Relaxed structures from a DFT study of the coincidence interface of Cu(111) with N-terminated TiN(111)

They can include metastable forms and reference structures, such as a clean host or a free molecule. Learned potentials proposed many of the starting structures, and made any amorphous part.

A periodic cell (Cu84N36Ti27), relaxed in r2SCAN with the first 30 atoms held:
147
Lattice="7.5849 4.3791 0 -7.5849 4.3791 0 0 0 22.9093" pbc="T T T"
Cu -1.256 0.756 0.785
Cu -2.558 2.928 0.785
Cu 2.499 2.928 0.785
Cu -6.316 5.093 0.785
Cu -3.784 5.135 0.785
Cu -1.259 5.093 0.785
Cu 1.272 5.135 0.785
Cu 3.797 5.093 0.785
Cu -0.03 7.307 0.785
Cu -5.062 2.926 0.933
Cu -0.006 2.926 0.933
Cu 5.051 2.926 0.933
Ti -0.852 1.461 21.004
Ti -3.37 2.926 21.004
Ti 1.686 2.926 21.004
Ti -5.908 4.391 21.004
Ti -0.851 4.391 21.004
Ti 4.205 4.391 21.004
Ti -3.38 5.84 21.004
Ti 1.677 5.84 21.004
Ti -0.842 7.305 21.004
N -5.062 2.926 21.948
N -0.006 2.926 21.948
N 5.051 2.926 21.948
N -0.006 0.006 22.08
N -2.534 1.466 22.09
N 2.523 1.466 22.09
N -2.534 4.385 22.08
N 2.523 4.385 22.08
N -0.006 5.845 22.09
Cu -0.006 0.006 2.838
Cu -2.534 4.385 2.838
Cu 2.523 4.385 2.838
Cu -1.282 2.195 2.882
Cu 1.265 2.185 2.882
Cu 3.774 2.195 2.882
Cu -5.056 4.397 2.882
Cu 0 4.397 2.882
Cu 5.057 4.397 2.882
Cu -1.263 6.564 2.882
Cu 1.246 6.575 2.882
Cu 3.794 6.564 2.882
Cu -2.534 1.466 4.947
Cu -0.006 1.462 4.934
Cu 2.523 1.466 4.947
Cu -6.33 3.658 4.934
Cu -3.794 3.657 4.934
Cu -1.273 3.658 4.934
Cu 1.262 3.657 4.934
Cu 3.784 3.658 4.934
Cu 6.319 3.657 4.934
Cu -2.535 5.841 4.934
Cu -0.006 5.845 4.947
Cu 2.522 5.841 4.934
Cu -1.27 0.736 6.998
Cu 1.259 0.736 6.998
Cu -5.062 2.926 6.998
Cu -2.534 2.926 6.998
Cu -0.006 2.926 6.998
Cu 2.523 2.926 6.998
Cu 5.051 2.926 6.998
Cu -3.798 5.115 6.998
Cu -1.27 5.115 6.998
Cu 1.259 5.115 6.998
Cu 3.787 5.115 6.998
Cu -0.006 7.305 6.998
Cu -0.006 0.006 9.049
Cu -2.534 4.385 9.049
Cu 2.523 4.385 9.049
Cu -3.795 2.193 9.062
Cu -1.274 2.194 9.062
Cu 1.262 2.193 9.062
Cu 3.783 2.194 9.062
Cu -5.062 4.39 9.062
Cu -0.005 4.39 9.062
Cu 5.052 4.39 9.062
Cu -1.267 6.572 9.062
Cu 1.255 6.574 9.062
Cu -0.011 1.455 11.114
Cu -6.333 3.666 11.114
Cu -3.785 3.656 11.114
Cu -1.276 3.666 11.114
Cu 1.271 3.656 11.114
Cu 3.78 3.666 11.114
Cu 6.328 3.656 11.114
Cu -2.54 5.834 11.114
Cu 2.517 5.834 11.114
Cu -2.534 1.466 11.158
Cu 2.523 1.466 11.158
Cu -0.006 5.845 11.158
Cu -5.062 2.926 13.062
Cu -0.006 2.926 13.062
Cu 5.051 2.926 13.062
Cu 1.248 0.758 13.211
Cu -2.51 2.924 13.211
Cu 2.547 2.924 13.211
Cu -3.812 5.095 13.211
Cu -1.28 5.137 13.211
Cu 1.245 5.095 13.211
Cu 3.776 5.137 13.211
Cu 6.301 5.095 13.211
Cu 0.019 7.303 13.211
N -0.006 0.006 14.815
N -2.534 1.466 14.825
N 2.523 1.466 14.825
N -2.534 4.385 14.815
N 2.523 4.385 14.815
N -0.006 5.845 14.825
N -5.062 2.926 14.958
N -0.006 2.926 14.958
N 5.051 2.926 14.958
Ti 0.84 1.461 15.901
Ti -1.697 2.926 15.901
Ti 3.359 2.926 15.901
Ti -4.216 4.391 15.901
Ti 0.84 4.391 15.901
Ti 5.897 4.391 15.901
Ti -1.688 5.84 15.901
Ti 3.368 5.84 15.901
Ti 0.831 7.305 15.901
N -0.849 1.464 17.223
N -3.374 2.926 17.223
N 1.682 2.926 17.223
N -5.906 4.387 17.223
N -0.85 4.387 17.223
N 4.207 4.387 17.223
N -3.378 5.843 17.223
N 1.679 5.843 17.223
N -0.846 7.305 17.223
Ti -0.006 0.006 18.452
Ti -2.534 1.466 18.453
Ti 2.523 1.466 18.453
Ti -5.062 2.926 18.452
Ti -0.006 2.926 18.452
Ti 5.051 2.926 18.452
Ti -2.534 4.385 18.452
Ti 2.523 4.385 18.452
Ti -0.006 5.845 18.453
N 0.838 1.464 19.682
N -1.693 2.926 19.682
N 3.363 2.926 19.682
N -4.218 4.388 19.682
N 0.838 4.388 19.682
N 5.895 4.388 19.682
N -1.69 5.843 19.682
N 3.367 5.843 19.682
N 0.835 7.305 19.682

A periodic cell (Cu83N36Ti27), relaxed in r2SCAN with the first 30 atoms held:
146
Lattice="7.5849 4.3791 0 -7.5849 4.3791 0 0 0 22.9093" pbc="T T T"
Cu -1.255 0.756 0.785
Cu -2.557 2.927 0.785
Cu 2.499 2.927 0.785
Cu -6.315 5.093 0.785
Cu -3.784 5.135 0.785
Cu -1.259 5.093 0.785
Cu 1.273 5.135 0.785
Cu 3.798 5.093 0.785
Cu -0.029 7.306 0.785
Cu -5.061 2.925 0.933
Cu -0.005 2.925 0.933
Cu 5.052 2.925 0.933
Ti -0.851 1.46 21.004
Ti -3.37 2.925 21.004
Ti 1.687 2.925 21.004
Ti -5.907 4.391 21.004
Ti -0.851 4.391 21.004
Ti 4.206 4.391 21.004
Ti -3.379 5.84 21.004
Ti 1.677 5.84 21.004
Ti -0.841 7.304 21.004
N -5.061 2.925 21.948
N -0.005 2.925 21.948
N 5.052 2.925 21.948
N -0.005 0.006 22.08
N -2.533 1.466 22.09
N 2.523 1.466 22.09
N -2.533 4.385 22.08
N 2.523 4.385 22.08
N -0.005 5.845 22.09
Cu -0.009 0.006 2.842
Cu -2.538 4.384 2.842
Cu 2.519 4.385 2.842
Cu -1.286 2.196 2.885
Cu 1.261 2.184 2.886
Cu 3.771 2.195 2.885
Cu -5.06 4.396 2.885
Cu -0.003 4.396 2.886
Cu 5.053 4.396 2.885
Cu -1.268 6.564 2.886
Cu 1.242 6.574 2.885
Cu 3.79 6.564 2.886
Cu -0.015 1.462 4.941
Cu -3.803 3.657 4.943
Cu -1.281 3.658 4.944
Cu 1.254 3.656 4.942
Cu 3.776 3.658 4.941
Cu 6.311 3.657 4.942
Cu -2.543 5.839 4.942
Cu 2.514 5.84 4.942
Cu 1.247 8.036 4.941
Cu 2.515 1.465 4.953
Cu -0.014 5.844 4.954
Cu 5.043 5.844 4.955
Cu 1.245 0.735 7.004
Cu -2.547 2.925 7.01
Cu -0.018 2.924 7.011
Cu 2.511 2.924 7.006
Cu 5.039 2.923 7.006
Cu -3.811 5.115 7.011
Cu -1.282 5.116 7.013
Cu 1.246 5.114 7.007
Cu 3.774 5.114 7.011
Cu 6.303 5.114 7.011
Cu -0.019 7.303 7.007
Cu 2.509 7.302 7.011
Cu -1.29 2.193 9.077
Cu 1.248 2.189 9.077
Cu 3.768 2.197 9.08
Cu -5.083 4.39 9.069
Cu -2.552 4.386 9.063
Cu -0.02 4.39 9.074
Cu 2.503 4.382 9.064
Cu 5.035 4.386 9.072
Cu 7.565 4.383 9.062
Cu -1.284 6.577 9.084
Cu 1.233 6.567 9.08
Cu 3.772 6.57 9.078
Cu -0.038 1.454 11.129
Cu -3.806 3.652 11.119
Cu -1.309 3.657 11.123
Cu 1.246 3.651 11.132
Cu 3.761 3.674 11.135
Cu 6.308 3.671 11.139
Cu -2.559 5.822 11.136
Cu 2.502 5.832 11.132
Cu 1.233 8.037 11.131
Cu -2.557 1.481 11.172
Cu 2.51 1.458 11.182
Cu -0.041 5.836 11.192
Cu -5.068 2.927 13.065
Cu -0.056 2.927 13.06
Cu 5.037 2.922 13.072
Cu -1.345 0.783 13.239
Cu 1.221 0.756 13.222
Cu 2.536 2.922 13.23
Cu -3.805 5.048 13.226
Cu -1.343 5.064 13.24
Cu 1.222 5.096 13.226
Cu 3.787 5.181 13.229
Cu -0.017 7.302 13.239
N 0.002 0.005 14.822
N 2.521 1.468 14.826
N -2.537 4.419 14.815
N 2.521 4.383 14.814
N 0.002 5.846 14.834
N 5.048 5.813 14.82
N -5.054 2.926 14.948
N 0 2.925 14.941
N 5.052 2.925 14.963
Ti -1.715 2.926 15.792
Ti 0.843 1.458 15.909
Ti 3.361 2.926 15.897
Ti -4.202 4.392 15.881
Ti 0.843 4.394 15.909
Ti 5.904 4.384 15.91
Ti -1.681 5.847 15.911
Ti 3.382 5.838 15.88
Ti 0.843 7.305 15.904
N -0.852 1.468 17.215
N -3.363 2.925 17.207
N 1.682 2.926 17.222
N -5.9 4.387 17.222
N -0.852 4.383 17.215
N 4.207 4.386 17.227
N -3.377 5.845 17.227
N 1.685 5.843 17.222
N -0.84 7.305 17.227
Ti -2.529 1.469 18.443
Ti -5.065 2.925 18.449
Ti -0.011 2.926 18.444
Ti -2.529 4.382 18.443
Ti -0.003 0.001 18.455
Ti 2.521 1.465 18.454
Ti 5.054 2.926 18.459
Ti 2.521 4.386 18.452
Ti -0.003 5.85 18.456
N 0.839 1.466 19.68
N -1.693 2.925 19.679
N 3.364 2.925 19.681
N -4.216 4.386 19.678
N 0.838 4.385 19.68
N 5.895 4.389 19.681
N -1.69 5.841 19.681
N 3.37 5.844 19.678
N 0.838 7.304 19.684

A periodic cell (Cu83N36Ti27), relaxed in r2SCAN with the first 30 atoms held:
146
Lattice="7.5849 4.3791 0 -7.5849 4.3791 0 0 0 22.9093" pbc="T T T"
Cu -1.256 0.757 0.785
Cu -2.558 2.928 0.785
Cu 2.499 2.928 0.785
Cu -6.316 5.094 0.785
Cu -3.784 5.136 0.785
Cu -1.259 5.094 0.785
Cu 1.273 5.136 0.785
Cu 3.798 5.094 0.785
Cu -0.029 7.307 0.785
Cu -5.062 2.926 0.933
Cu -0.005 2.926 0.933
Cu 5.051 2.926 0.933
Ti -0.851 1.461 21.004
Ti -3.37 2.926 21.004
Ti 1.686 2.926 21.004
Ti -5.908 4.391 21.004
Ti -0.851 4.391 21.004
Ti 4.206 4.391 21.004
Ti -3.379 5.84 21.004
Ti 1.677 5.84 21.004
Ti -0.842 7.305 21.004
N -5.062 2.926 21.948
N -0.005 2.926 21.948
N 5.051 2.926 21.948
N -0.005 0.007 22.08
N -2.534 1.467 22.09
N 2.523 1.467 22.09
N -2.534 4.386 22.08
N 2.523 4.386 22.08
N -0.005 5.846 22.09
Cu -0.005 0.008 2.843
Cu -2.533 4.386 2.843
Cu 2.522 4.386 2.843
Cu -1.281 2.197 2.889
Cu 1.265 2.186 2.889
Cu 3.775 2.195 2.887
Cu -5.056 4.397 2.887
Cu 0.001 4.396 2.889
Cu 5.056 4.397 2.887
Cu -1.262 6.566 2.887
Cu 1.246 6.575 2.887
Cu 3.794 6.565 2.887
Cu -0.006 1.463 4.95
Cu -6.329 3.661 4.944
Cu -3.792 3.656 4.944
Cu -1.272 3.658 4.95
Cu 1.262 3.657 4.95
Cu 3.783 3.658 4.944
Cu 6.319 3.66 4.944
Cu -2.532 5.841 4.944
Cu 2.521 5.841 4.944
Cu -2.534 1.466 4.958
Cu 2.523 1.466 4.958
Cu -0.005 5.846 4.958
Cu -1.271 0.74 7.018
Cu 1.261 0.739 7.019
Cu -5.062 2.926 7.008
Cu -2.532 2.923 7.019
Cu -0.005 2.926 7.025
Cu 2.522 2.923 7.018
Cu 5.051 2.926 7.007
Cu -3.793 5.114 7.01
Cu -1.266 5.116 7.018
Cu 1.256 5.116 7.019
Cu 3.783 5.113 7.01
Cu -0.005 7.31 7.01
Cu -0.006 0.016 9.07
Cu -1.272 2.196 9.102
Cu 1.261 2.194 9.102
Cu 3.789 2.189 9.078
Cu -5.053 4.389 9.077
Cu -2.525 4.382 9.07
Cu -0.004 4.388 9.102
Cu 2.515 4.381 9.07
Cu 5.044 4.389 9.078
Cu -1.263 6.581 9.078
Cu 1.252 6.582 9.077
Cu 3.786 6.566 9.077
Cu -3.771 3.649 11.126
Cu -6.333 3.682 11.126
Cu 3.766 3.659 11.128
Cu 6.329 3.673 11.128
Cu -2.526 5.826 11.128
Cu 2.504 5.826 11.126
Cu -2.53 1.468 11.179
Cu -0.013 1.485 11.181
Cu 2.52 1.469 11.179
Cu 1.247 3.64 11.181
Cu -1.25 3.654 11.181
Cu -0.006 5.842 11.179
Cu -5.062 2.926 13.062
Cu 5.051 2.926 13.064
Cu -1.271 0.74 13.239
Cu 1.233 0.793 13.229
Cu -2.472 2.921 13.229
Cu 2.521 2.923 13.239
Cu -3.808 5.094 13.21
Cu -1.266 5.116 13.239
Cu 1.223 5.065 13.229
Cu 3.773 5.136 13.21
Cu 0.019 7.308 13.21
N -0.005 0.012 14.801
N -2.529 1.469 14.813
N 2.519 1.469 14.813
N -2.529 4.383 14.801
N 2.518 4.383 14.801
N -0.005 5.841 14.813
N -5.062 2.926 14.95
N -0.005 2.926 14.956
N 5.051 2.926 14.955
Ti 0.829 1.481 15.874
Ti -1.674 2.927 15.874
Ti 3.363 2.926 15.905
Ti -4.215 4.393 15.893
Ti 0.83 4.371 15.874
Ti 5.896 4.389 15.905
Ti -1.689 5.843 15.905
Ti 3.37 5.839 15.893
Ti 0.83 7.305 15.893
N -0.849 1.465 17.22
N -3.373 2.926 17.218
N 1.682 2.926 17.22
N -5.906 4.389 17.218
N -0.849 4.387 17.22
N 4.207 4.389 17.216
N -3.378 5.842 17.216
N 1.679 5.843 17.218
N -0.844 7.306 17.216
Ti -0.003 0.003 18.448
Ti -2.538 1.466 18.448
Ti 2.526 1.463 18.448
Ti 5.051 2.926 18.448
Ti -2.538 4.386 18.448
Ti 2.525 4.39 18.448
Ti -0.004 5.85 18.448
Ti -5.062 2.926 18.452
Ti -0.005 2.926 18.451
N 0.839 1.465 19.679
N -1.693 2.926 19.679
N 3.363 2.926 19.679
N -4.219 4.387 19.68
N 0.839 4.388 19.679
N 5.896 4.389 19.679
N -1.689 5.843 19.679
N 3.367 5.845 19.68
N 0.836 7.305 19.68

A periodic cell (Cu83N36Ti27), relaxed in r2SCAN with the first 30 atoms held:
146
Lattice="7.5849 4.3791 0 -7.5849 4.3791 0 0 0 22.9093" pbc="T T T"
Cu -1.255 0.756 0.785
Cu -2.557 2.927 0.785
Cu 2.499 2.927 0.785
Cu -6.315 5.093 0.785
Cu -3.784 5.135 0.785
Cu -1.259 5.093 0.785
Cu 1.273 5.135 0.785
Cu 3.798 5.093 0.785
Cu -0.029 7.306 0.785
Cu -5.061 2.925 0.933
Cu -0.005 2.925 0.933
Cu 5.052 2.925 0.933
Ti -0.851 1.46 21.004
Ti -3.37 2.925 21.004
Ti 1.687 2.925 21.004
Ti -5.907 4.391 21.004
Ti -0.851 4.391 21.004
Ti 4.206 4.391 21.004
Ti -3.379 5.84 21.004
Ti 1.677 5.84 21.004
Ti -0.841 7.304 21.004
N -5.061 2.925 21.948
N -0.005 2.925 21.948
N 5.052 2.925 21.948
N -0.005 0.006 22.08
N -2.533 1.466 22.09
N 2.523 1.466 22.09
N -2.533 4.385 22.08
N 2.523 4.385 22.08
N -0.005 5.845 22.09
Cu -0.002 0.01 2.841
Cu -2.532 4.388 2.845
Cu 2.526 4.39 2.842
Cu -3.789 2.19 2.889
Cu -1.279 2.198 2.888
Cu 1.268 2.187 2.885
Cu 3.777 2.199 2.887
Cu -5.053 4.398 2.889
Cu 0.001 4.399 2.886
Cu 5.059 4.401 2.885
Cu -1.261 6.566 2.886
Cu 1.248 6.577 2.887
Cu 0.001 1.468 4.942
Cu -6.324 3.663 4.946
Cu -1.269 3.663 4.948
Cu 1.267 3.663 4.937
Cu 3.789 3.667 4.942
Cu 6.323 3.664 4.937
Cu -2.531 5.848 4.948
Cu 2.526 5.848 4.947
Cu -2.529 1.474 4.959
Cu 2.529 1.472 4.958
Cu -3.789 3.663 4.951
Cu -0.003 5.849 4.954
Cu -1.259 0.745 7.008
Cu 1.269 0.743 7.009
Cu -5.055 2.935 7.019
Cu -2.529 2.935 7.022
Cu 0.004 2.931 7.009
Cu 2.531 2.939 7.007
Cu 5.056 2.941 7.008
Cu -3.792 5.123 7.02
Cu -1.266 5.122 7.012
Cu 1.259 5.122 7.008
Cu 3.792 5.128 7.012
Cu -0.004 7.31 7.007
Cu 0.008 0.014 9.058
Cu -3.789 2.223 9.101
Cu -1.268 2.208 9.08
Cu 1.278 2.198 9.075
Cu 3.792 2.204 9.077
Cu -5.039 4.393 9.097
Cu -2.541 4.388 9.084
Cu -0.007 4.395 9.079
Cu 2.529 4.403 9.059
Cu 5.059 4.414 9.077
Cu -1.268 6.58 9.076
Cu 1.263 6.585 9.073
Cu -0.002 1.467 11.122
Cu -6.306 3.679 11.111
Cu -1.301 3.679 11.127
Cu 1.28 3.665 11.12
Cu 3.79 3.68 11.122
Cu 6.335 3.673 11.118
Cu -2.543 5.822 11.119
Cu 2.532 5.859 11.112
Cu -2.544 1.511 11.169
Cu -5.038 5.833 11.164
Cu 0.003 5.858 11.163
Cu -5.02 2.954 13.017
Cu 0.007 2.941 13.063
Cu 5.068 2.936 13.061
Cu -1.276 0.737 13.212
Cu 1.281 0.767 13.211
Cu 2.566 2.929 13.212
Cu -2.491 2.954 13.21
Cu -3.774 5.101 13.185
Cu 1.27 5.114 13.211
Cu -1.258 5.156 13.211
Cu 3.791 5.166 13.21
Cu 0.047 7.329 13.206
N 0 0.008 14.811
N -2.531 1.465 14.83
N 2.523 1.469 14.827
N -2.53 4.384 14.807
N 2.528 4.386 14.811
N -0.003 5.847 14.818
N -5.054 2.927 14.938
N -0.003 2.926 14.958
N 5.054 2.925 14.956
Ti 0.843 1.46 15.9
Ti -1.694 2.925 15.903
Ti 3.362 2.926 15.898
Ti -4.214 4.391 15.888
Ti 0.843 4.392 15.895
Ti 5.901 4.389 15.898
Ti -1.684 5.84 15.9
Ti 3.371 5.843 15.897
Ti 0.84 7.306 15.894
N -0.847 1.464 17.223
N -3.372 2.926 17.221
N 1.685 2.927 17.223
N -5.903 4.387 17.22
N -0.847 4.387 17.221
N 4.21 4.387 17.223
N -3.375 5.843 17.221
N 1.682 5.844 17.219
N -0.842 7.305 17.22
Ti -5.06 2.927 18.45
Ti 2.525 4.387 18.45
Ti -0.003 5.846 18.45
Ti -0.004 0.005 18.45
Ti -2.531 1.465 18.453
Ti 2.525 1.465 18.451
Ti -0.004 2.926 18.452
Ti 5.054 2.925 18.451
Ti -2.532 4.386 18.451
N 0.84 1.464 19.68
N -1.692 2.926 19.681
N 3.365 2.926 19.68
N -4.217 4.387 19.68
N 0.84 4.387 19.681
N 5.896 4.387 19.681
N -1.688 5.843 19.68
N 3.368 5.843 19.68
N 0.837 7.304 19.68

A periodic cell (Cu85N36Ti27), relaxed in r2SCAN with the first 30 atoms held:
148
Lattice="7.5849 4.3791 0 -7.5849 4.3791 0 0 0 22.9093" pbc="T T T"
Cu -1.255 0.756 0.785
Cu -2.557 2.927 0.785
Cu 2.499 2.927 0.785
Cu -6.315 5.093 0.785
Cu -3.784 5.135 0.785
Cu -1.259 5.093 0.785
Cu 1.273 5.135 0.785
Cu 3.798 5.093 0.785
Cu -0.029 7.306 0.785
Cu -5.061 2.925 0.933
Cu -0.005 2.925 0.933
Cu 5.052 2.925 0.933
Ti -0.851 1.46 21.004
Ti -3.37 2.925 21.004
Ti 1.687 2.925 21.004
Ti -5.907 4.391 21.004
Ti -0.851 4.391 21.004
Ti 4.206 4.391 21.004
Ti -3.379 5.84 21.004
Ti 1.677 5.84 21.004
Ti -0.841 7.304 21.004
N -5.061 2.925 21.948
N -0.005 2.925 21.948
N 5.052 2.925 21.948
N -0.005 0.006 22.08
N -2.533 1.466 22.09
N 2.523 1.466 22.09
N -2.533 4.385 22.08
N 2.523 4.385 22.08
N -0.005 5.845 22.09
Cu -0.023 0.024 2.814
Cu 1.253 2.205 2.849
Cu -2.557 4.401 2.816
Cu 2.502 4.405 2.81
Cu -3.813 2.202 2.863
Cu -1.305 2.215 2.855
Cu 3.753 2.214 2.851
Cu -5.077 4.412 2.86
Cu -0.023 4.418 2.857
Cu 5.041 4.417 2.855
Cu -1.283 6.581 2.862
Cu 1.221 6.593 2.86
Cu -2.572 1.505 4.898
Cu -0.028 1.509 4.859
Cu 2.485 1.501 4.886
Cu -6.372 3.687 4.897
Cu -3.84 3.684 4.897
Cu -1.324 3.697 4.888
Cu 1.221 3.699 4.873
Cu 3.745 3.698 4.87
Cu 6.286 3.692 4.885
Cu -2.584 5.875 4.878
Cu -0.056 5.883 4.91
Cu 2.474 5.874 4.884
Cu -1.265 0.825 6.869
Cu 1.212 0.784 6.914
Cu -0.072 3 6.906
Cu 2.458 2.983 6.896
Cu 4.99 2.978 6.904
Cu -3.871 5.158 6.917
Cu -1.367 5.184 6.932
Cu 1.182 5.167 6.926
Cu 3.719 5.17 6.913
Cu 2.457 7.324 6.945
Cu -2.607 2.973 6.957
Cu -0.072 7.353 6.964
Cu 5.123 4.542 8.792
Cu 1.154 2.268 8.914
Cu 3.674 2.252 8.925
Cu -5.147 4.385 8.939
Cu 2.419 4.438 8.941
Cu -0.163 4.499 8.931
Cu -0.035 0.068 8.988
Cu -1.351 2.316 8.99
Cu -2.672 4.471 8.988
Cu 1.163 6.59 9.02
Cu -1.392 6.677 9.037
Cu 3.71 6.596 9.054
Cu 4.049 3.92 10.655
Cu 2.298 1.408 10.896
Cu 0.95 3.749 10.891
Cu -0.165 1.546 10.986
Cu -1.499 3.817 11.029
Cu 1.164 8 11.043
Cu -3.952 3.725 11.092
Cu 6.337 3.765 11.132
Cu 2.42 5.793 11.109
Cu -0.193 5.924 11.115
Cu -2.759 5.968 11.073
Cu -2.615 1.647 11.198
Cu 2.736 3.235 12.214
Cu -0.331 2.991 12.935
Cu 0.958 0.747 12.993
Cu 4.957 3.03 13.044
Cu 1.042 5.1 13.093
Cu -4.166 5.325 13.101
Cu 2.362 7.355 13.063
Cu -2.757 3.106 13.243
Cu -1.523 5.218 13.168
Cu 6.1 5.196 13.219
Cu 3.618 5.215 13.269
Cu -0.115 7.313 13.257
Cu 1.693 2.855 14.07
N 0.015 0.015 14.834
N 0.012 5.827 14.834
N -0.028 2.915 14.948
N -2.499 4.382 14.855
N 2.56 4.414 14.918
N -5.004 5.783 14.933
N 5.047 5.827 14.862
N -2.532 7.294 14.953
N 2.541 7.285 14.963
Ti -1.672 2.91 15.896
Ti -4.194 4.37 15.903
Ti 5.911 4.378 15.906
Ti -1.673 5.829 15.913
Ti 0.848 7.298 15.891
Ti 0.839 1.415 15.985
Ti 3.415 2.917 15.984
Ti 0.839 4.412 15.961
Ti 3.379 5.829 15.955
N -0.841 1.451 17.24
N -3.357 2.918 17.248
N 1.689 2.917 17.25
N -5.895 4.369 17.248
N -0.839 4.381 17.241
N 1.683 5.844 17.249
N -0.833 7.297 17.233
N 4.228 4.378 17.255
N -3.357 5.831 17.253
Ti -2.517 1.456 18.47
Ti -5.058 2.921 18.469
Ti 0.001 2.92 18.471
Ti -2.52 4.376 18.466
Ti 2.528 4.375 18.479
Ti -5.052 5.839 18.476
Ti 0.002 5.845 18.469
Ti -2.517 7.302 18.474
Ti -0.002 8.752 18.469
N 0.845 1.459 19.69
N -1.687 2.922 19.693
N 3.371 2.92 19.693
N -4.211 4.381 19.691
N 0.842 4.384 19.691
N 5.902 4.381 19.696
N -1.684 5.839 19.691
N 3.373 5.841 19.691
N 0.841 7.3 19.692

A slab (Cu84N36Ti27), relaxed in r2SCAN with the first 30 atoms held:
147
Lattice="7.5849 4.3791 0 -7.5849 4.3791 0 0 0 34.3056" pbc="T T F"
Ti -0.851 1.46 12.689
Ti -3.37 2.925 12.689
Ti 1.687 2.925 12.689
Ti -5.908 4.39 12.689
Ti -0.851 4.39 12.689
Ti 4.206 4.39 12.689
Ti -3.379 5.839 12.689
Ti 1.677 5.839 12.689
Ti -0.842 7.304 12.689
N -5.062 2.925 13.633
N -0.005 2.925 13.633
N 5.051 2.925 13.633
N -0.005 0.006 13.766
N -2.533 1.465 13.776
N 2.523 1.465 13.776
N -2.533 4.385 13.766
N 2.523 4.385 13.766
N -0.005 5.844 13.776
Cu -1.256 0.755 15.38
Cu -2.558 2.927 15.38
Cu 2.499 2.927 15.38
Cu -6.315 5.093 15.38
Cu -3.784 5.135 15.38
Cu -1.259 5.093 15.38
Cu 1.273 5.135 15.38
Cu 3.798 5.093 15.38
Cu -0.029 7.306 15.38
Cu -5.062 2.925 15.528
Cu -0.005 2.925 15.528
Cu 5.051 2.925 15.528
N -0.005 0.006 6.627
N -2.533 1.465 6.627
N 2.523 1.465 6.627
N -5.062 2.925 6.627
N -0.005 2.925 6.627
N 5.051 2.925 6.627
N -2.533 4.385 6.627
N 2.523 4.385 6.627
N -0.005 5.844 6.627
Ti 0.837 1.465 7.435
Ti -1.691 2.925 7.435
Ti 3.366 2.925 7.435
Ti -4.219 4.385 7.435
Ti 0.838 4.385 7.435
Ti 5.894 4.385 7.435
Ti -1.691 5.845 7.435
Ti 3.366 5.845 7.435
Ti 0.838 7.304 7.435
N -0.848 1.465 8.973
N -3.375 2.925 8.973
N 1.681 2.925 8.973
N -5.905 4.385 8.973
N -0.848 4.385 8.973
N 4.208 4.385 8.973
N -3.377 5.844 8.973
N 1.68 5.844 8.973
N -0.847 7.304 8.973
Ti -0.005 0.006 10.118
Ti -2.533 1.465 10.118
Ti 2.523 1.465 10.118
Ti -5.062 2.925 10.12
Ti -0.005 2.925 10.12
Ti 5.051 2.925 10.12
Ti -2.533 4.385 10.118
Ti 2.523 4.385 10.118
Ti -0.005 5.844 10.118
N 0.838 1.465 11.363
N -1.691 2.925 11.363
N 3.366 2.925 11.363
N -4.219 4.385 11.363
N 0.837 4.385 11.363
N 5.894 4.385 11.363
N -1.691 5.845 11.363
N 3.366 5.845 11.363
N 0.838 7.304 11.363
Cu -0.005 0.006 17.436
Cu -2.533 4.385 17.436
Cu 2.523 4.385 17.436
Cu -1.282 2.196 17.481
Cu 1.265 2.184 17.481
Cu 3.774 2.196 17.481
Cu -5.055 4.396 17.481
Cu 0.002 4.396 17.481
Cu 5.058 4.396 17.481
Cu -1.263 6.563 17.481
Cu 1.246 6.575 17.481
Cu 3.793 6.563 17.481
Cu -2.533 1.465 19.548
Cu -0.006 1.46 19.533
Cu 2.523 1.465 19.548
Cu -6.33 3.658 19.533
Cu -3.793 3.657 19.533
Cu -1.273 3.658 19.533
Cu 1.264 3.657 19.533
Cu 3.783 3.658 19.533
Cu 6.32 3.657 19.533
Cu -2.534 5.84 19.533
Cu -0.005 5.844 19.548
Cu 2.522 5.84 19.533
Cu -1.268 0.735 21.604
Cu 1.258 0.735 21.604
Cu -5.062 2.925 21.595
Cu -2.534 2.926 21.604
Cu -0.005 2.925 21.595
Cu 2.523 2.926 21.604
Cu 5.051 2.925 21.595
Cu -3.797 5.114 21.604
Cu -1.27 5.114 21.604
Cu 1.26 5.114 21.604
Cu 3.787 5.114 21.604
Cu -0.005 7.305 21.604
Cu -0.005 0.006 23.666
Cu -3.798 2.195 23.664
Cu -1.269 2.196 23.664
Cu 1.258 2.195 23.664
Cu 3.788 2.196 23.664
Cu -5.062 4.384 23.664
Cu -2.533 4.385 23.666
Cu -0.005 4.384 23.664
Cu 2.523 4.385 23.666
Cu 5.052 4.384 23.664
Cu -1.27 6.575 23.664
Cu 1.26 6.575 23.664
Cu -2.533 1.465 25.722
Cu -0.005 1.465 25.723
Cu 2.523 1.465 25.722
Cu -6.326 3.655 25.723
Cu -3.798 3.655 25.723
Cu -1.269 3.655 25.723
Cu 1.259 3.655 25.723
Cu 3.787 3.655 25.723
Cu 6.315 3.655 25.723
Cu -2.533 5.845 25.723
Cu -0.005 5.844 25.722
Cu 2.523 5.845 25.723
Cu -1.269 0.735 27.765
Cu 1.259 0.735 27.765
Cu -5.062 2.925 27.764
Cu -2.533 2.925 27.765
Cu -0.005 2.925 27.764
Cu 2.523 2.925 27.765
Cu 5.051 2.925 27.764
Cu -3.798 5.115 27.765
Cu -1.269 5.115 27.765
Cu 1.259 5.115 27.765
Cu 3.787 5.115 27.765
Cu -0.005 7.304 27.765
